Relaxed surfaces of TaZr8N9 (I4/mmm)

Miller indices refer to the conventional cell with roughly a = 9.7 Å, c = 4.6 Å. A slab's termination, or an adsorbate's site, needn't be the most stable one. Unless it was free, the lattice is the bulk crystal's, which may come from another functional.

A (110) slab (18 N, 2 Ta and 16 Zr atoms), relaxed in r2SCAN:
36
Lattice="4.5627 0 0 2.2814 6.8442 0 0 0 26.4117" pbc="T T F"
N 4.563 2.28 7.443
N 2.281 4.565 7.443
N 2.281 0 7.481
Zr 0 0 7.648
Zr 2.281 2.274 7.632
Zr 4.563 4.57 7.632
N 0 0 9.762
Ta 2.281 0 9.824
N 2.281 2.247 9.757
Zr 4.563 2.276 9.815
Zr 2.281 4.568 9.815
N 4.563 4.597 9.757
Zr 0 0 12.002
Zr 2.281 2.269 12.02
Zr 4.563 4.575 12.02
N 2.281 0 12.096
N 4.563 2.282 12.117
N 2.281 4.562 12.117
N 0 0 14.316
N 2.281 2.282 14.294
N 4.563 4.562 14.294
Zr 2.281 0 14.409
Zr 4.563 2.269 14.392
Zr 2.281 4.575 14.392
Ta 0 0 16.588
N 2.281 0 16.65
Zr 2.281 2.276 16.597
Zr 4.563 4.568 16.597
N 4.563 2.247 16.654
N 2.281 4.597 16.654
Zr 2.281 0 18.763
Zr 4.563 2.274 18.78
Zr 2.281 4.57 18.78
N 0 0 18.93
N 2.281 2.28 18.969
N 4.563 4.565 18.969
